Relaxed structures: amorphous Si59N41 at 2.757 g/cm³

A learned potential made each cell by melting and quenching, and DFT then relaxed it at 0 K.

A cell of the glass, at a fixed density (N40Si58), relaxed in r2SCAN+rVV10:
98
Lattice="10.9656 0 0 0 10.9656 0 0 0 10.9656" pbc="T T T"
Si 5.042 1.08 0.052
Si 1.628 1.287 0.235
N 3.343 1.479 0.229
Si 8.258 3.648 0.31
Si 3.902 5.779 0.357
N 5.573 6.36 0.43
Si 8.018 9.467 0.37
N 1.455 2.949 0.773
Si 3.173 3.113 0.795
N 8.094 1.985 0.948
Si 0.124 4.003 0.938
N 0.65 5.645 0.918
Si 0.03 9.747 0.98
N 0.725 0.396 1.423
N 7.833 4.871 1.526
N 9.383 9.15 1.468
Si 6.539 6.056 1.84
N 3.116 5.558 1.899
Si 6.212 9.101 1.989
Si 1.674 8.492 2.103
N 4.095 3.141 2.266
Si 1.534 6.228 2.298
N 7.138 7.613 2.336
Si 5.095 1.703 2.371
N 10.299 3.865 2.483
Si 7.418 1.743 2.626
Si 8.768 8.07 2.719
Si 8.983 4.958 2.827
Si 3.935 9.033 2.881
Si 1.066 0.949 3.033
Si 4.083 4.654 2.994
N 9.544 6.568 2.994
N 5.541 5.56 3.143
Si 3.447 0.409 3.542
Si 6.903 10.654 3.635
Si 10.884 2.859 3.803
N 0.96 5.841 3.956
N 4.126 7.942 4.308
Si 0.741 8.667 4.262
N 8.289 4.463 4.353
Si 10.7 10.674 4.43
Si 10.395 6.773 4.482
Si 8.712 9.566 4.516
Si 8.61 2.712 4.551
N 3.561 5.03 4.583
Si 4.856 6.323 4.551
Si 1.888 4.941 5.099
N 0.846 3.498 5.179
Si 2.776 8.589 5.292
Si 5.686 0.237 5.585
Si 3.918 1.615 5.584
Si 7.683 5.429 5.67
N 8.916 6.685 5.717
N 6.036 6.232 5.814
Si 0.426 0.376 6.444
Si 8.42 8.232 6.429
Si 2.755 10.647 6.512
Si 0.411 2.703 6.706
N 1.933 5.6 6.701
Si 8.509 2.882 7.004
Si 2.446 7.221 7.039
N 6.762 8.522 7.027
N 7.571 4.362 7.058
Si 5.717 7.134 7.294
Si 6.428 10.195 7.512
N 1.788 2.97 7.636
N 10.081 3.39 7.652
N 4.047 7.364 7.787
Si 3.156 1.994 7.934
N 9.342 8.484 7.852
Si 10.422 9.853 7.936
Si 2.141 4.571 8.076
Si 7.63 1.135 8.357
Si 7.517 5.066 8.645
Si 1.08 8.434 8.617
N 6.383 6.341 8.696
Si 2.739 10.801 8.864
Si 4.229 3.865 8.968
N 9.087 5.737 8.963
Si 10.26 4.422 9.078
N 0.925 4.988 9.229
Si 9.346 7.415 9.269
Si 6.106 2.6 9.404
Si 3.615 7.959 9.397
N 2.412 9.164 9.45
Si 5.089 10.28 9.446
N 1.24 0.637 9.681
N 7.302 3.822 9.849
N 0.073 7.529 9.764
N 5.12 8.582 9.963
Si 10.633 10.854 9.953
Si 6.332 7.349 10.124
N 7.954 8.019 10.282
Si 1.122 6.279 10.362
N 2.842 6.74 10.361
Si 8.53 0.771 10.616
N 9.896 3.762 10.678
N 3.874 4.193 10.66

A cell of the glass, at a fixed density (N42Si60), relaxed in r2SCAN+rVV10:
102
Lattice="11.1044 0 0 0 11.1044 0 0 0 11.1044" pbc="T T T"
Si 7.696 4.739 0.049
Si 3.483 7.886 0.063
N 1.487 10.902 0.254
Si 3.233 10.927 0.446
Si 8.285 2.598 0.54
Si 3.449 2.843 0.749
Si 0.021 4.899 0.656
Si 1.077 2.79 0.902
N 3.755 9.367 1.011
N 4.634 7.059 1.078
Si 1.047 6.839 1.19
Si 10.147 7.946 1.334
Si 5.369 8.645 1.283
N 3.909 1.244 1.354
Si 5.18 5.445 1.437
Si 9.128 5.903 1.597
N 3.939 4.215 1.746
Si 0.815 0.108 1.964
Si 7.637 10.04 2.202
N 6.665 0.357 2.268
N 6.572 8.643 2.457
Si 5.122 1.037 2.633
Si 7.531 1.849 2.63
N 6.214 5.383 2.822
Si 11.094 3.199 2.911
Si 10.98 9.325 3.085
N 5.974 2.492 3.198
Si 2.037 6.547 3.298
Si 3.109 4.475 3.354
Si 7.854 5.753 3.462
N 4.216 0.065 3.7
Si 2.484 0.384 3.715
Si 10.82 5.531 3.659
Si 9.597 1.647 3.779
Si 9.18 10.436 3.922
Si 6.134 4.022 3.952
Si 1.86 2.587 4.066
Si 6.283 8.018 4.054
N 7.814 4.305 4.434
Si 3.857 7.844 4.446
N 7.737 7.136 4.527
Si 4.652 10.023 4.917
N 6.277 9.466 4.993
Si 0.683 9.55 5.31
N 2.013 10.721 5.292
Si 4.437 4.592 5.389
Si 7.759 9.912 5.744
Si 10.675 2.375 5.797
N 1.335 2.481 5.764
Si 8.382 4.157 6.053
Si 8.571 7.121 6.093
N 10.104 3.918 6.296
Si 3.962 6.649 6.428
N 4.478 10.838 6.422
N 0.918 8.34 6.533
N 4.198 3.276 6.554
N 7.376 0.204 6.654
N 7.479 2.856 6.776
N 8.041 5.643 6.872
N 8.052 8.588 6.869
Si 2.848 11.002 6.883
N 9.976 1.309 7.047
Si 2.508 2.847 7.002
Si 10.724 10.89 7.039
Si 10.806 7.154 7.088
Si 5.847 0.019 7.401
Si 5.799 2.987 7.377
Si 8.274 1.441 7.471
Si 0.006 4.807 7.457
N 1.697 4.232 7.704
N 2.757 1.387 7.907
Si 1.726 9.205 7.9
Si 2.562 5.691 8.097
N 5.534 1.503 8.239
Si 7.303 5.503 8.405
Si 7.337 8.579 8.44
N 6.086 9.794 8.447
N 0.515 10.449 8.399
N 6.067 4.269 8.472
Si 4.825 7.035 8.597
N 6.559 7.037 8.743
N 10.769 7.492 8.92
Si 4.038 1.486 9.133
N 3.921 5.628 9.224
Si 1.398 7.367 9.247
Si 10.101 4.482 9.553
N 8.451 5.062 9.613
N 4.153 8.268 9.605
N 8.472 8.971 9.697
Si 4.959 4.383 9.779
Si 5.036 9.726 9.779
Si 8.349 0.965 9.895
N 4.002 11.098 9.982
Si 10.093 8.585 10.115
Si 0.194 10.63 10.136
N 10.122 0.769 10.169
N 4.06 2.919 10.173
Si 10.403 2.405 10.673
N 1.906 7.415 10.899
Si 7.737 10.024 10.914
N 5.961 4.906 11.096
N 6.123 9.46 11.07

A cell of the glass, at a fixed density (N40Si58), relaxed in r2SCAN+rVV10:
98
Lattice="10.9656 0 0 0 10.9656 0 0 0 10.9656" pbc="T T T"
N 1.943 1.283 0.11
Si 2.758 2.81 0.143
Si 5.054 5.841 0.113
N 9.249 2.997 0.433
N 6.44 6.813 0.412
Si 7.109 10.326 0.489
Si 10.117 10.261 0.731
N 1.56 3.91 0.836
N 10.514 5.844 0.83
N 8.628 0.2 0.944
N 9.748 8.592 0.933
Si 3.862 9.093 0.998
Si 9.476 4.421 1.322
N 4.017 2.964 1.407
Si 2.837 7.014 1.491
Si 1.772 0.497 1.622
Si 8.477 1.786 1.555
N 4.087 5.796 1.598
Si 5.256 1.734 1.858
Si 7.253 6.554 1.89
N 3.115 10.456 1.9
N 0.231 10.714 1.947
N 7.991 4.923 1.987
N 6.904 2.353 2.107
Si 5.947 9.377 2.316
Si 8.866 8.072 2.368
Si 1.319 3.423 2.495
Si 4.024 4.335 2.498
Si 0.06 6.056 2.578
N 1.342 1.756 2.818
N 10.62 4.221 2.78
N 1.673 6.613 2.767
N 9.477 1.855 2.985
Si 7.034 3.832 2.975
Si 10.858 0.842 3.214
N 9.93 7.056 3.256
Si 4.146 10.51 3.313
N 5.521 4.5 3.398
N 4.667 1.218 3.533
N 2.542 4.21 3.461
Si 5.908 6.287 3.741
Si 9.597 3.188 4.043
Si 7.692 9.153 3.997
Si 2.016 5.672 4.215
N 7.995 3.664 4.44
N 10.665 0.212 4.787
N 0.382 5.641 4.933
Si 9.994 6.916 4.963
Si 4.615 1.644 5.214
Si 7.623 7.082 5.242
Si 3.175 9.313 5.235
Si 4.392 7.266 5.299
Si 9.59 9.865 5.279
N 10.527 2.936 5.472
N 3.109 6.039 5.485
N 10.571 8.414 5.567
Si 7.25 3.399 6.017
Si 10.712 1.264 6.222
N 6.222 1.893 6.183
Si 0.098 4.435 6.155
Si 4.92 3.583 6.334
Si 1.114 8.519 6.433
Si 3.723 0.042 6.73
Si 2.393 5.754 7.038
Si 6.064 7.479 6.962
N 1.527 4.18 7.075
N 9.964 5.298 7.215
Si 8.82 10.952 7.165
N 1.238 6.992 7.307
Si 1.561 0.348 7.534
Si 6.637 0.707 7.484
N 0.773 9.717 7.632
Si 8.591 4.35 7.843
Si 5.675 9.523 8.177
N 3.466 5.694 8.337
Si 10.961 6.33 8.315
Si 6.835 5.716 8.373
N 8.987 9.803 8.494
Si 4.069 4.042 8.556
Si 1.16 3.613 8.718
Si 10.605 9.373 8.898
N 0.006 2.378 9.217
N 10.502 7.65 9.333
N 2.737 3.256 9.41
N 0.517 5.068 9.382
Si 7.594 9.241 9.432
Si 6.95 1.872 9.526
Si 9.251 2.749 9.617
Si 3.739 9.206 9.557
Si 0.938 0.908 9.709
Si 3.463 6.85 9.671
Si 5.958 4.045 9.787
Si 7.575 7.014 10.08
N 0.006 10.468 10.202
Si 5.331 0.656 10.745
Si 9.691 7.258 10.822
Si 1.071 5.329 10.949
N 2.126 6.637 10.9

A cell of the glass, at a fixed density (N42Si60), relaxed in r2SCAN+rVV10:
102
Lattice="11.1044 0 0 0 11.1044 0 0 0 11.1044" pbc="T T T"
Si 7.298 3.357 0.215
N 0.419 4.749 0.201
Si 7.252 0.238 0.285
Si 4.269 0.526 0.368
Si 7.161 7.77 0.39
Si 4.301 3.701 0.612
N 8.797 4.113 0.58
N 5.933 4.358 0.742
N 1.078 10.736 0.817
N 5.688 10.753 0.836
Si 10.72 0.644 0.939
N 7.295 1.846 1.017
Si 5.865 6.084 1.241
Si 2.017 7.248 1.56
Si 5.808 9.177 1.627
Si 0.653 5.332 1.842
Si 8.915 10.566 1.758
N 3.432 0.726 1.887
Si 1.768 0.34 2.227
N 0.48 1.529 2.19
N 3.751 3.387 2.249
Si 9.863 8.487 2.233
Si 9.241 4.146 2.269
Si 4.231 7.515 2.442
N 10.149 5.651 2.501
Si 6.762 1.87 2.687
Si 4.455 1.85 2.8
N 1.109 4.097 2.949
Si 10.97 2.85 3.059
Si 1.017 8.668 3.13
N 1.529 10.301 3.511
Si 2.627 3.725 3.572
Si 7.814 0.1 3.763
Si 6.58 9.256 3.846
Si 7.606 3.731 3.867
Si 6.901 5.962 3.882
Si 10.339 6.27 4.134
Si 8.566 7.893 4.222
N 2.268 2.261 4.6
N 10.552 2.444 4.738
Si 4.66 8.23 4.798
Si 1.439 7.019 4.866
Si 3.941 1.781 5.031
Si 1.1 10.561 5.222
Si 9.645 10.824 5.221
Si 3.203 5.162 5.331
Si 0.847 1.768 5.548
Si 9.119 3.11 5.595
Si 5.335 6.133 5.627
N 9.253 8.977 5.704
N 4.243 0.28 5.801
Si 3.316 9.859 5.984
Si 10.154 5.114 6.085
N 1.084 7.593 6.529
Si 11.055 8.898 6.476
Si 3.906 3.307 6.874
N 0.649 4.814 6.854
N 8.529 2.31 7.087
N 0.547 2.139 7.205
N 9.961 6.366 7.31
Si 9.142 0.695 7.447
Si 8.615 9.033 7.402
Si 4.231 0.476 7.518
Si 0.596 6.359 7.648
N 3.553 9.992 7.75
N 3.268 1.878 7.781
Si 5.955 5.264 7.814
N 7.92 10.554 7.83
Si 0.195 3.628 7.994
N 7.67 4.993 7.968
N 10.243 9.052 7.984
N 5.123 3.735 8.059
N 7.774 7.744 8.146
Si 8.281 3.437 8.413
Si 8.714 6.312 8.417
N 5.593 0.895 8.488
Si 1.743 1.897 8.466
N 9.883 3.787 9.041
Si 6.714 10.801 9.035
N 1.494 3.464 9.124
N 5.528 6.376 9.055
N 5.764 9.347 9.14
Si 5.52 2.46 9.234
N 1.348 6.274 9.219
Si 6.502 7.81 9.3
Si 4.054 9.354 9.282
N 1.098 0.631 9.351
Si 10.423 0.607 9.624
N 7.175 2.897 9.648
Si 10.511 9.334 9.659
N 1.125 9.053 9.799
N 3.546 7.819 9.938
N 9.394 6.288 10.044
Si 1.737 4.784 10.131
Si 1.868 7.612 10.251
Si 4.425 6.361 10.406
Si 1.748 10.551 10.384
N 3.449 10.577 10.388
Si 9.944 4.721 10.55
N 4.569 2.202 10.771
N 3.373 4.925 10.755
Si 9.413 7.758 11.08

A cell of the glass, at a fixed density (N40Si58), relaxed in r2SCAN+rVV10:
98
Lattice="10.9656 0 0 0 10.9656 0 0 0 10.9656" pbc="T T T"
N 8.95 7.172 0.037
Si 8.394 8.808 0.016
Si 10.629 6.758 0.082
N 6.671 8.769 0.075
Si 0.867 10.059 0.113
Si 5.393 1.901 0.198
Si 8.275 2.683 0.311
Si 0.685 1.362 0.354
N 10.937 5.072 0.442
N 2.38 9.199 0.381
Si 2.543 2.879 0.492
Si 5.54 10.018 0.454
N 6.308 0.539 0.744
Si 7.995 6.067 0.952
Si 9.468 4.396 1.177
N 3.995 2.174 1.293
Si 1.407 4.704 1.524
N 8.854 9.544 1.515
Si 5.263 5.751 1.628
N 0.147 7.516 1.578
Si 7.39 1.347 1.926
Si 10.54 9.138 1.918
N 4.622 9.702 1.887
Si 2.906 9.507 2.025
N 6.226 2.517 2.612
Si 0.864 1.069 2.706
Si 1.295 6.851 2.675
Si 6.957 6.978 2.755
Si 4.593 2.148 2.931
N 2.346 0.006 2.998
Si 6.661 4.231 3.009
Si 7.871 9.132 2.971
N 2.442 8.178 3.088
Si 0.653 3.298 3.271
Si 9.061 3.842 3.378
Si 5.533 9.977 3.362
Si 8.319 1.463 3.993
N 4.815 0.605 4.113
N 3.936 3.285 4.058
N 0.502 6.293 4.196
Si 9.989 9.174 4.231
Si 10.324 0.452 4.368
N 4.957 8.77 4.461
Si 2.994 0.229 4.642
Si 3.265 8.357 4.638
Si 9.817 5.649 4.666
Si 2.337 3.23 4.792
Si 6.102 7.451 4.796
Si 5.303 4.001 4.923
N 3.121 6.812 5.348
Si 6.338 1.184 5.379
N 2.468 1.605 5.528
Si 1.545 6.134 5.554
N 2.641 9.72 5.603
Si 4.609 6.034 5.816
Si 8.139 6.984 5.869
N 1.954 4.504 5.995
N 6.071 2.827 6.053
Si 10.18 1.616 6.334
Si 9.501 3.901 6.306
Si 10.59 8.437 6.426
N 0.732 7.084 6.769
N 8.951 8.163 6.922
Si 2.213 1.616 7.244
Si 7.41 3.336 7.192
Si 2.137 9.753 7.335
N 0.543 1.856 7.439
Si 6.578 10.793 7.426
N 4.994 6.18 7.479
Si 6.76 6.155 7.635
N 0.339 9.598 7.554
Si 1.842 4.326 7.714
N 2.942 0.211 7.938
Si 8.381 1.302 7.911
N 2.915 3.011 7.957
Si 7.931 8.86 8.133
Si 10.797 3.342 8.233
N 7.075 4.604 8.38
Si 1.431 7.168 8.367
N 2.375 5.754 8.54
N 2.565 8.522 8.469
Si 4.539 0.241 8.744
N 6.977 7.514 8.691
Si 4.036 5.97 8.895
Si 10.731 9.191 9.22
N 9 9.393 9.44
Si 3.658 3.074 9.463
N 4.68 1.712 9.601
N 4.575 4.514 9.616
N 0.235 7.466 9.55
Si 9.789 1.94 9.801
Si 6.257 4.441 9.893
N 4.365 7.296 9.997
Si 3.405 8.745 9.974
N 4.541 10.028 9.997
Si 6.08 7.436 10.154
N 6.631 3.075 10.784
N 6.506 5.88 10.917

A cell of the glass, at a fixed density (N42Si60), relaxed in r2SCAN+rVV10:
102
Lattice="11.1044 0 0 0 11.1044 0 0 0 11.1044" pbc="T T T"
Si 3.531 10.421 0.149
N 8.438 10.95 0.06
Si 0.315 9.935 0.235
N 2.197 4.236 0.471
N 0.241 8.219 0.482
Si 7.471 6.497 0.565
N 3.505 0.968 0.69
N 0.642 1.891 0.707
Si 0.56 3.609 0.653
Si 2.503 5.924 0.735
N 9.034 5.86 0.697
Si 7.932 9.456 0.729
Si 8.013 1.348 0.877
N 4.192 6.091 0.931
Si 4.848 1.92 1.091
N 6.405 1.178 1.412
N 0.066 10.557 1.842
Si 10.952 1.13 2.038
N 10.93 4.161 2.127
N 6.576 6.774 2.053
Si 0.274 7.368 2.087
N 9.213 1.553 2.161
Si 9.86 5.547 2.181
N 1.727 6.336 2.199
Si 4.819 7.07 2.227
Si 3.997 9.278 2.163
N 4.687 2.358 2.73
Si 5.998 1.266 3.103
Si 7.746 9.427 3.103
Si 0.244 9.391 3.211
N 0.724 1.859 3.365
N 8.632 5.297 3.373
Si 7.446 6.508 3.511
Si 2.285 5.285 3.636
Si 5.612 10.184 3.595
Si 0.106 3.445 3.694
Si 8.878 1.868 3.864
Si 3.823 3.26 3.895
Si 2.388 9.897 3.898
N 8.083 7.999 4.042
N 7.183 2.003 4.076
Si 3.838 6.749 4.387
Si 9.486 10.051 4.41
N 9.726 3.227 4.508
Si 1.696 1.008 4.56
N 1.049 4.524 4.66
N 9.569 0.623 4.786
N 3.049 2.053 4.937
N 5.121 3.775 4.961
Si 8.771 4.592 5.008
N 6.756 6.163 5.024
Si 6.408 2.702 5.449
Si 5.28 5.439 5.533
Si 0.157 7.742 5.733
Si 7.415 7.688 5.747
Si 3.313 8.682 5.708
Si 5.596 9.292 5.771
Si 10.843 0.626 5.987
N 7.588 3.751 6.067
N 5.621 1.424 6.421
Si 3.903 1.783 6.419
Si 0.818 4.627 6.471
Si 9.969 5.934 6.508
Si 10.03 9.601 6.677
Si 1.998 6.732 6.872
N 5.111 5.614 7.182
N 2.704 0.789 7.321
Si 6.098 11.009 7.312
N 0.829 3.12 7.464
N 3.674 3.127 7.491
Si 10.449 2.136 7.734
Si 7.749 4.068 7.741
Si 2.66 10.145 7.678
Si 2.262 2.349 8.083
Si 4.834 4.257 8.057
Si 0.656 8.719 8.114
Si 8.285 10.093 8.135
N 9.121 3.153 8.205
Si 8.653 6.095 8.392
N 6.338 3.557 8.642
Si 3.153 6.554 8.865
Si 5.123 7.829 9.039
Si 7.497 8.023 8.967
Si 4.541 10.079 9.11
N 10.308 1.366 9.385
N 3.97 4.969 9.487
N 2.414 2.334 9.765
Si 9.454 2.821 9.869
Si 9.721 10.886 9.869
Si 0.513 7.306 10.12
Si 9.95 5.63 10.295
N 2.147 6.743 10.313
Si 6.532 3.605 10.359
Si 3.36 3.604 10.469
N 10.572 4.001 10.475
Si 5.053 6.059 10.556
N 7.97 2.66 10.803
N 6.587 5.327 10.756
N 7.615 8.1 10.845
N 1.816 10.596 10.751
Si 1.977 1.205 11.002
N 4.965 3.1 10.988
